Computed properties of TiLi2 (P6/mmm)

TiLi2 was built from TiAg2 (P6/mmm; itself a constructed crystal) by replacing Ag by Li.

Our DFT code relaxed the cell in r2SCAN, with our DFT code's soft PAW datasets, plane waves to 500 eV, Gaussian smearing of 0.1 eV. A copy was also relaxed with the hybrid HSE06 (our DFT code).

Computing times, on virtual CPUs of a shared AMD EPYC server
Method | k-points | One run
r2SCAN (our DFT code) | 9×9×14 | 16 s on 1 CPU
rSCAN (VASP) | 9×9×14 | not given
HSE06 (our DFT code) | 7×7×11 | 20 s on 2 CPUs
RPA@r2SCAN (VASP) | n/a | not given
PBEsol+DMFT (w2dynamics) | 24×16×16 | not given
One run is the wall time to compute the 3-atom cell from scratch, at fixed geometry with those k-points, plus any analysis of its bands, orbitals and charges, which differs between methods. The RPA's time for a cell covers about twenty starts of its program, on the primitive cell and several k-meshes, which count as one run. DMFT's k-points and times are for primitive cells, which can have fewer atoms, and one run covers its bands and all the iterations of its loop.

The plasma energy is the unscreened one, from the bands' slopes on the Fermi surface, which was sampled on a fine grid of its own, and not on the k-mesh. It is not the plasmon's energy, which is shifted by transitions between bands. Among metals that have been measured, Drude fits to optical data mostly come within 10% of such values for simple and noble metals. They are up to about 40% lower for transition metals and their compounds, and lower still for strongly correlated ones. The mean over directions is a root mean square, and can be far from the value in any one direction: here the values in the basal plane and along c differ by a factor of up to 1.8. The product ρλ of resistivity and mean free path follows from the Fermi surface alone, which was sampled on a fine grid of its own, and not on the k-mesh. It assumes one mean free path λ for all electrons, and gives neither ρ nor λ by itself. The smaller it is, the less resistivity a thin film's or wire's surfaces add. As a guide to real films it is rough: among metals that have been measured, fits to resistivity against thickness match it for some, and are larger for most, at times tenfold. The mean over directions is a harmonic one, and can be far from the value in any one direction: here the values in the basal plane and along c differ by a factor of up to 2.9. HSE06 tends to make a metal's bands too wide and its moments too large, so a GGA is often nearer to measurement.

Property | Method and value
Formation energy (eV/atom) | r2SCAN gives 0.405, HSE06 gives 0.405
Volume per atom (Å³) | r2SCAN gives 16.94, HSE06 gives 16.75
Drude plasma energy (mean over directions), in eV | r2SCAN gives 4.30
Resistivity times mean free path, ρλ (mean over directions), in 10⁻¹⁶ Ω m² | r2SCAN gives 10.8

It has no band gap in r2SCAN, and the states at the Fermi level are mainly Ti d. It has none in HSE06 either. LDA in the program Quantum ESPRESSO disagrees on the volume per atom, giving 15.46 Å³. Dynamical mean-field theory (PBEsol+DMFT in w2dynamics; U = 3.7 eV and J = 0.57 eV on Ti d) describes the paramagnet at 600 K. Such results depend on U and J. The paramagnet is a Fermi liquid. It has a mass enhancement of 1.3 and no large unscreened d moment.

At 0 K, PBEsol in our DFT code finds an imaginary vibration in a supercell of 648 atoms, which may only come from too few k-points, though BEEF-vdW in the program VASP finds no imaginary vibration at the zone centre. In r2SCAN it is unstable against its elements. The RPA's numerical error is about 5 meV per atom in a crystal with a clear gap and 15 in one without, or at times three times that, so it doesn't resolve smaller differences. In RPA@r2SCAN (VASP), at the r2SCAN geometry, this crystal's formation energy from the elements is 0.392 eV/atom.

The crystal is hexagonal (P6/mmm). Its primitive cell in extended XYZ format, in Å:
3
Lattice="4.8513 0 0 -2.4256 4.2013 0 0 0 2.4932" pbc="T T T"
Ti 0 0 0
Li 0 2.801 1.247
Li 2.426 1.4 1.247